Relaxed point defects in KMg4P3 (Cmcm)

Each is one defect in a periodic cell, named by the atoms that it adds and removes. Nearby atoms may have rearranged, and its site needn't be the most stable one. Unless it was free, the lattice is the bulk crystal's, which may come from another functional.

One P vacancy (K6Mg24P17, charge +3), relaxed in r2SCAN:
47
Lattice="-6.4069 -7.0278 0 6.4069 -7.0278 0 0 0 12.0411" pbc="T T T"
P -2.172 -5.142 0.515
P 2.179 -5.14 0.512
Mg 0.001 -9.154 0.701
Mg -2.165 -2.585 0.748
Mg 2.169 -2.583 0.748
Mg -2.224 -7.422 1.576
Mg 2.228 -7.421 1.577
Mg 0 -0.836 1.743
P -4.267 -8.201 3.03
P 4.268 -8.207 3.032
P 0.001 -8.148 3.009
K 0.004 -4.643 3.049
K -2.183 -11.513 3.073
K 2.186 -11.515 3.074
Mg -2.133 -7.421 4.55
Mg 2.136 -7.422 4.549
Mg -0.001 -0.381 4.563
Mg 0.002 -9.526 5.336
P 0.003 -12.093 5.438
Mg -2.127 -2.52 5.364
Mg 2.128 -2.52 5.363
P -2.136 -5.092 5.51
P 2.14 -5.093 5.507
P -2.136 -8.934 6.57
P 2.137 -8.933 6.571
P 0.001 -1.89 6.581
Mg -2.128 -11.501 6.699
Mg 2.131 -11.5 6.702
Mg 0.003 -4.473 6.725
Mg 0.001 -13.594 7.434
Mg -2.088 -6.609 7.526
Mg 2.093 -6.608 7.525
K 0.005 -9.473 8.966
P 4.315 -5.906 9.048
K -2.106 -2.423 8.966
K 2.104 -2.42 8.964
P -4.314 -5.908 9.053
P 0.002 -5.858 9.055
Mg -0.002 -13.875 10.266
Mg -2.075 -6.683 10.503
Mg 2.079 -6.683 10.501
Mg -4.001 -4.409 11.045
Mg 4.006 -4.409 11.043
Mg 0.001 -4.531 11.329
P -2.117 -9.016 11.529
P 2.119 -9.015 11.532
P 0.002 -1.902 11.581

One P vacancy (K6Mg24P17, charge -1, atomic moments summing to 0.5 μB), relaxed in r2SCAN:
47
Lattice="-6.4069 -7.0278 0 6.4069 -7.0278 0 0 0 12.0411" pbc="T T T"
P -2.233 -5.106 0.535
P 2.242 -5.11 0.525
Mg -0.012 -9.525 0.748
Mg -2.146 -2.534 0.691
Mg 2.148 -2.538 0.686
Mg 0.041 -0.246 1.41
Mg -2.158 -7.439 1.521
Mg 2.149 -7.443 1.52
K -2.109 -11.612 3.019
K 2.111 -11.606 3.024
P -4.229 -8.259 3.011
P 4.24 -8.236 3.002
P -0.001 -8.114 3.032
K 0.007 -4.57 2.995
Mg 0.005 -0.399 4.392
Mg -2.139 -7.446 4.497
Mg 2.144 -7.443 4.496
Mg 0.001 -9.553 5.301
Mg -2.141 -2.526 5.305
Mg 2.147 -2.532 5.312
P 0.002 -12.136 5.477
P -2.134 -5.108 5.487
P 2.139 -5.109 5.494
P 0.001 -1.902 6.515
P -2.128 -8.947 6.56
P 2.132 -8.946 6.555
Mg -2.126 -11.528 6.73
Mg 2.131 -11.525 6.725
Mg 0.001 -4.484 6.729
Mg 0.004 -13.639 7.522
Mg -2.129 -6.615 7.543
Mg 2.131 -6.617 7.545
K 0.007 -9.447 9.045
P -4.273 -5.857 9.012
P 0.001 -5.862 9.037
P 4.281 -5.865 9.02
K -2.149 -2.5 9.039
K 2.142 -2.49 9.036
Mg 0.014 -13.675 10.506
Mg -2.209 -6.593 10.519
Mg 2.201 -6.606 10.518
Mg 1.868 -11.564 11.411
Mg -1.881 -11.535 11.383
Mg 0 -4.541 11.36
P 2.125 -8.952 11.505
P -2.139 -8.934 11.497
P -0.004 -1.973 11.488

One P vacancy (K6Mg24P17, atomic moments summing to 0.3 μB), relaxed in r2SCAN:
47
Lattice="-6.4069 -7.0278 0 6.4069 -7.0278 0 0 0 12.0411" pbc="T T T"
P -2.192 -5.123 0.536
P 2.193 -5.123 0.535
Mg -2.148 -2.536 0.709
Mg 2.145 -2.536 0.708
Mg -0.001 -9.587 0.84
Mg -2.125 -7.451 1.537
Mg 2.123 -7.451 1.537
Mg 0 -0.275 1.471
P -4.267 -8.177 2.99
P 4.263 -8.175 2.991
P -0.002 -8.13 3.044
K 0 -4.561 3.01
K -2.165 -11.591 3.064
K 2.165 -11.593 3.065
Mg -2.141 -7.42 4.513
Mg 2.138 -7.42 4.513
Mg -0.002 -0.383 4.454
Mg -0.002 -9.546 5.311
Mg -2.134 -2.508 5.323
Mg 2.131 -2.508 5.323
P 0.001 -12.122 5.494
P -2.128 -5.089 5.497
P 2.126 -5.089 5.496
P -0.002 -1.895 6.538
P -2.136 -8.938 6.553
P 2.132 -8.938 6.554
Mg -2.14 -11.519 6.729
Mg 2.139 -11.518 6.731
Mg -0.001 -4.472 6.739
Mg -0.001 -13.633 7.522
Mg -2.12 -6.61 7.539
Mg 2.119 -6.609 7.539
K -0.002 -9.497 9.026
P -4.253 -5.885 9.025
P -0.001 -5.863 9.047
P 4.252 -5.882 9.022
K -2.146 -2.463 9.033
K 2.144 -2.46 9.032
Mg -0.001 -13.638 10.469
Mg -2.128 -6.649 10.524
Mg 2.128 -6.648 10.525
Mg -2.027 -11.587 11.336
Mg 2.022 -11.59 11.339
Mg 0 -4.502 11.348
P -2.09 -9.015 11.541
P 2.086 -9.014 11.54
P -0.002 -1.899 11.514

One P vacancy (K12Mg48P35, charge +1), relaxed in r2SCAN:
95
Lattice="-12.8139 0 0 0 -14.0556 0 -6.4069 -7.0278 12.0411" pbc="T T T"
P -8.595 -12.14 0.539
P -4.224 -12.141 0.539
P -10.683 -5.11 0.532
P -6.41 -5.114 0.535
P -2.139 -5.112 0.533
Mg -8.532 -9.57 0.704
Mg -4.28 -9.571 0.704
Mg -12.813 -9.42 0.665
Mg -10.665 -2.53 0.681
Mg -6.405 -2.538 0.685
Mg -2.145 -2.531 0.682
Mg -12.812 -14.508 1.503
Mg -8.536 -14.479 1.504
Mg -4.277 -14.479 1.503
Mg -10.644 -7.434 1.524
Mg -6.407 -7.445 1.508
Mg -2.171 -7.434 1.524
P -10.689 -15.189 2.977
P -6.406 -15.222 2.991
P -2.121 -15.186 2.976
K -10.656 -11.556 3.038
K -6.408 -11.605 3.002
K -2.157 -11.551 3.037
P -12.816 -8.222 2.989
P -8.54 -8.207 3.002
P -4.275 -8.208 3.001
K -12.814 -4.576 2.997
K -8.532 -4.574 2.999
K -4.285 -4.575 2.999
Mg -12.813 -14.456 4.493
Mg -8.536 -14.461 4.488
Mg -4.279 -14.459 4.488
Mg -14.964 -7.451 4.5
Mg -10.667 -7.45 4.499
Mg -6.407 -7.446 4.493
Mg -14.946 -16.579 5.308
Mg -10.683 -16.579 5.31
Mg -6.409 -16.587 5.298
Mg -12.816 -9.554 5.329
Mg -8.54 -9.555 5.323
Mg -4.278 -9.556 5.323
P -12.813 -12.123 5.46
P -8.539 -12.13 5.467
P -4.274 -12.129 5.468
P -14.946 -5.109 5.462
P -10.682 -5.108 5.462
P -6.407 -5.108 5.461
P -12.816 -15.963 6.545
P -8.546 -15.969 6.544
P -4.272 -15.969 6.542
P -14.953 -8.942 6.565
P -10.679 -8.94 6.564
P -6.409 -8.941 6.563
Mg -14.951 -11.52 6.714
Mg -10.676 -11.52 6.715
Mg -6.407 -11.517 6.715
Mg -12.814 -4.484 6.709
Mg -8.541 -4.487 6.699
Mg -4.273 -4.486 6.696
Mg -12.815 -13.633 7.528
Mg -8.548 -13.634 7.525
Mg -4.267 -13.635 7.525
Mg -14.937 -6.604 7.527
Mg -10.692 -6.603 7.526
Mg -6.407 -6.605 7.517
K -14.941 -16.509 9.015
K -10.688 -16.507 9.016
K -6.404 -16.488 9
P -14.951 -12.888 9.022
P -10.679 -12.887 9.023
P -6.408 -12.887 9.024
K -17.087 -9.49 9.025
K -12.813 -9.478 9.031
K -8.541 -9.487 9.024
P -8.527 -5.85 9.035
P -17.102 -5.838 9.034
P -12.815 -5.845 9.03
Mg -17.091 -13.63 10.505
Mg -12.815 -13.64 10.513
Mg -8.539 -13.631 10.506
Mg -14.955 -6.611 10.512
Mg -10.676 -6.613 10.511
Mg -6.406 -6.606 10.491
Mg -12.815 -18.552 11.334
Mg -17.122 -18.549 11.302
Mg -8.512 -18.549 11.297
Mg -14.947 -11.523 11.326
Mg -10.686 -11.523 11.326
Mg -6.41 -11.528 11.331
P -17.086 -15.996 11.497
P -12.812 -15.982 11.491
P -8.538 -15.997 11.498
P -14.945 -8.944 11.481
P -10.677 -8.945 11.481
P -6.405 -8.914 11.489

One P vacancy (K12Mg48P35, charge +2, atomic moments summing to 0.2 μB), relaxed in r2SCAN:
95
Lattice="-12.8139 0 0 0 -14.0556 0 -6.4069 -7.0278 12.0411" pbc="T T T"
P -8.584 -12.168 0.528
P -4.233 -12.169 0.528
P -10.675 -5.132 0.52
P -6.41 -5.14 0.537
P -2.146 -5.134 0.521
Mg -8.514 -9.597 0.731
Mg -4.297 -9.598 0.731
Mg -12.812 -9.285 0.66
Mg -10.635 -2.567 0.676
Mg -6.405 -2.57 0.695
Mg -2.175 -2.568 0.676
Mg -8.527 -14.507 1.503
Mg -4.284 -14.508 1.503
Mg -6.406 -7.462 1.513
Mg -10.599 -7.433 1.543
Mg -2.214 -7.434 1.544
Mg -12.813 -14.755 1.62
P -10.677 -15.227 2.991
P -6.406 -15.243 2.994
P -2.134 -15.227 2.99
K -10.657 -11.562 3.02
K -6.406 -11.628 3
K -2.156 -11.554 3.02
P -12.815 -8.214 2.993
P -8.537 -8.226 3.008
P -4.277 -8.227 3.009
K -12.814 -4.626 2.999
K -8.538 -4.585 2.995
K -4.278 -4.586 2.995
Mg -12.814 -14.467 4.532
Mg -8.524 -14.48 4.497
Mg -4.288 -14.479 4.497
Mg -14.97 -7.465 4.512
Mg -10.658 -7.465 4.512
Mg -6.407 -7.469 4.492
Mg -14.946 -16.601 5.321
Mg -10.683 -16.6 5.321
Mg -6.407 -16.601 5.309
Mg -12.815 -9.563 5.339
Mg -8.538 -9.58 5.33
Mg -4.279 -9.58 5.331
P -6.406 -5.124 5.446
P -12.813 -12.132 5.458
P -8.545 -12.149 5.462
P -4.267 -12.149 5.462
P -14.953 -5.127 5.473
P -10.674 -5.126 5.473
P -8.547 -15.988 6.547
P -4.269 -15.987 6.547
P -12.815 -15.982 6.557
P -14.957 -8.961 6.567
P -10.674 -8.961 6.566
P -6.409 -8.964 6.568
Mg -14.951 -11.539 6.713
Mg -10.675 -11.539 6.712
Mg -6.406 -11.545 6.703
Mg -12.813 -4.501 6.704
Mg -8.534 -4.496 6.694
Mg -4.279 -4.495 6.694
Mg -8.549 -13.653 7.516
Mg -4.266 -13.653 7.516
Mg -12.814 -13.643 7.53
Mg -14.918 -6.63 7.522
Mg -10.71 -6.63 7.521
Mg -6.407 -6.621 7.475
K -14.928 -16.47 8.995
K -10.699 -16.468 8.994
K -6.405 -16.481 8.984
P -14.952 -12.916 9.021
P -10.677 -12.915 9.021
P -6.409 -12.9 9.027
K -17.075 -9.55 9.019
K -12.814 -9.528 9.019
K -8.552 -9.548 9.019
P -17.113 -5.879 9.036
P -12.814 -5.866 9.029
P -8.516 -5.885 9.036
Mg -6.406 -6.703 10.407
Mg -12.815 -13.66 10.515
Mg -17.089 -13.639 10.492
Mg -8.541 -13.641 10.492
Mg -14.926 -6.662 10.509
Mg -10.702 -6.663 10.509
Mg -16.968 -18.509 11.174
Mg -8.663 -18.51 11.172
Mg -12.814 -18.563 11.316
Mg -14.935 -11.551 11.318
Mg -10.696 -11.551 11.319
Mg -6.41 -11.574 11.34
P -17.069 -16.008 11.502
P -12.811 -16.001 11.495
P -8.553 -16.009 11.502
P -14.933 -8.976 11.481
P -10.689 -8.977 11.481
P -6.404 -8.944 11.508
